Relaxed structures from a DFT study of TaCl4 adsorbed on Al-terminated Al3Ta(110)

They can include metastable forms and reference structures, such as a clean host or a free molecule. Learned potentials proposed many of the starting structures, and made any amorphous part.

A slab (Al66Cl4Ta19, net moment 0.4 μB), relaxed in rev-vdW-DF2 with the first 48 atoms held:
89
Lattice="10.8783 0 0 -2.7196 12.8247 0 0 0 25" pbc="T T F"
Al 1.36 2.138 6
Al 4.079 2.138 6
Al 6.799 2.138 6
Al 9.518 2.138 6
Al -1.36 6.412 6
Al 1.36 6.412 6
Al 4.079 6.412 6
Al 6.799 6.412 6
Al -1.36 10.687 6
Al 1.36 10.687 6
Al 4.079 10.687 6
Al 6.799 10.687 6
Al 0 0 7.36
Ta 2.72 0 7.36
Al 5.439 0 7.36
Ta 8.159 0 7.36
Ta 0 4.275 7.36
Al 2.72 4.275 7.36
Ta 5.439 4.275 7.36
Al 8.159 4.275 7.36
Al 0 8.55 7.36
Ta 2.72 8.55 7.36
Al 5.439 8.55 7.36
Ta 8.159 8.55 7.36
Al 1.36 2.138 8.72
Al 4.079 2.138 8.72
Al 6.799 2.138 8.72
Al 9.518 2.138 8.72
Al -1.36 6.412 8.72
Al 1.36 6.412 8.72
Al 4.079 6.412 8.72
Al 6.799 6.412 8.72
Al -1.36 10.687 8.72
Al 1.36 10.687 8.72
Al 4.079 10.687 8.72
Al 6.799 10.687 8.72
Ta 0 0 10.079
Al 2.72 0 10.079
Ta 5.439 0 10.079
Al 8.159 0 10.079
Al 0 4.275 10.079
Ta 2.72 4.275 10.079
Al 5.439 4.275 10.079
Ta 8.159 4.275 10.079
Ta 0 8.55 10.079
Al 2.72 8.55 10.079
Ta 5.439 8.55 10.079
Al 8.159 8.55 10.079
Al 1.363 2.134 11.424
Al 4.076 2.133 11.425
Al 6.797 2.143 11.39
Al 9.521 2.143 11.391
Al -1.361 6.416 11.415
Al 1.36 6.412 11.417
Al 4.08 6.408 11.415
Al 6.799 6.412 11.413
Al -1.356 10.691 11.425
Al 1.356 10.691 11.424
Al 4.077 10.682 11.391
Al 6.8 10.682 11.39
Ta 8.158 0 12.776
Ta -0.003 4.261 12.782
Ta 5.442 4.258 12.778
Ta 2.722 8.563 12.782
Ta 8.155 8.567 12.778
Ta 2.719 0 12.902
Al 5.457 -0.001 12.964
Al 10.859 0.001 12.964
Al 2.72 4.279 13.03
Al 8.158 4.302 12.989
Al 0 8.546 13.03
Al 5.439 8.523 12.989
Al 6.829 2.159 14.01
Al 9.486 2.159 14.009
Al 4.111 10.666 14.009
Al 6.768 10.665 14.01
Al 1.329 2.203 14.135
Al 4.112 2.204 14.135
Al -1.359 6.411 14.059
Al 1.36 6.412 14.065
Al 4.078 6.413 14.059
Al 6.799 6.412 14.053
Al -1.393 10.621 14.135
Al 1.39 10.622 14.135
Ta 2.72 0 15.594
Cl 1.048 1.615 16.452
Cl 4.388 1.615 16.454
Cl -1.669 11.212 16.454
Cl 1.671 11.209 16.452

A slab (Al66Cl4Ta19, net moment 0.4 μB), relaxed in rev-vdW-DF2 with the first 48 atoms held:
89
Lattice="10.8783 0 0 -2.7196 12.8247 0 0 0 25" pbc="T T F"
Al 1.36 2.138 6
Al 4.079 2.138 6
Al 6.799 2.138 6
Al 9.518 2.138 6
Al -1.36 6.412 6
Al 1.36 6.412 6
Al 4.079 6.412 6
Al 6.799 6.412 6
Al -1.36 10.687 6
Al 1.36 10.687 6
Al 4.079 10.687 6
Al 6.799 10.687 6
Al 0 0 7.36
Ta 2.72 0 7.36
Al 5.439 0 7.36
Ta 8.159 0 7.36
Ta 0 4.275 7.36
Al 2.72 4.275 7.36
Ta 5.439 4.275 7.36
Al 8.159 4.275 7.36
Al 0 8.55 7.36
Ta 2.72 8.55 7.36
Al 5.439 8.55 7.36
Ta 8.159 8.55 7.36
Al 1.36 2.138 8.72
Al 4.079 2.138 8.72
Al 6.799 2.138 8.72
Al 9.518 2.138 8.72
Al -1.36 6.412 8.72
Al 1.36 6.412 8.72
Al 4.079 6.412 8.72
Al 6.799 6.412 8.72
Al -1.36 10.687 8.72
Al 1.36 10.687 8.72
Al 4.079 10.687 8.72
Al 6.799 10.687 8.72
Ta 0 0 10.079
Al 2.72 0 10.079
Ta 5.439 0 10.079
Al 8.159 0 10.079
Al 0 4.275 10.079
Ta 2.72 4.275 10.079
Al 5.439 4.275 10.079
Ta 8.159 4.275 10.079
Ta 0 8.55 10.079
Al 2.72 8.55 10.079
Ta 5.439 8.55 10.079
Al 8.159 8.55 10.079
Al 1.357 2.141 11.424
Al 4.077 2.132 11.391
Al 6.8 2.132 11.391
Al 9.522 2.141 11.425
Al -1.357 6.409 11.424
Al 1.357 6.409 11.425
Al 4.078 6.418 11.391
Al 6.801 6.418 11.391
Al -1.36 10.687 11.417
Al 1.361 10.683 11.415
Al 4.079 10.687 11.413
Al 6.798 10.691 11.415
Ta 2.722 0.013 12.782
Ta 8.155 0.017 12.778
Ta 5.439 4.275 12.775
Ta 2.723 8.533 12.777
Ta 8.156 8.537 12.782
Ta 0 4.275 12.904
Al 2.739 4.274 12.965
Al 8.139 4.276 12.965
Al 0 8.554 13.03
Al 5.439 8.577 12.989
Al 2.72 12.798 12.989
Al 8.158 12.821 13.03
Al 4.112 2.116 14.01
Al 6.768 2.115 14.01
Al 4.11 6.434 14.01
Al 6.766 6.434 14.01
Al 1.391 2.072 14.133
Al 9.484 2.072 14.134
Al 1.394 6.478 14.134
Al 9.487 6.478 14.133
Al -1.36 10.687 14.065
Al 1.359 10.688 14.059
Al 4.079 10.687 14.053
Al 6.8 10.686 14.059
Ta 0 4.275 15.597
Cl 1.662 2.651 16.453
Cl 9.206 2.664 16.453
Cl 1.673 5.885 16.453
Cl 9.215 5.899 16.453
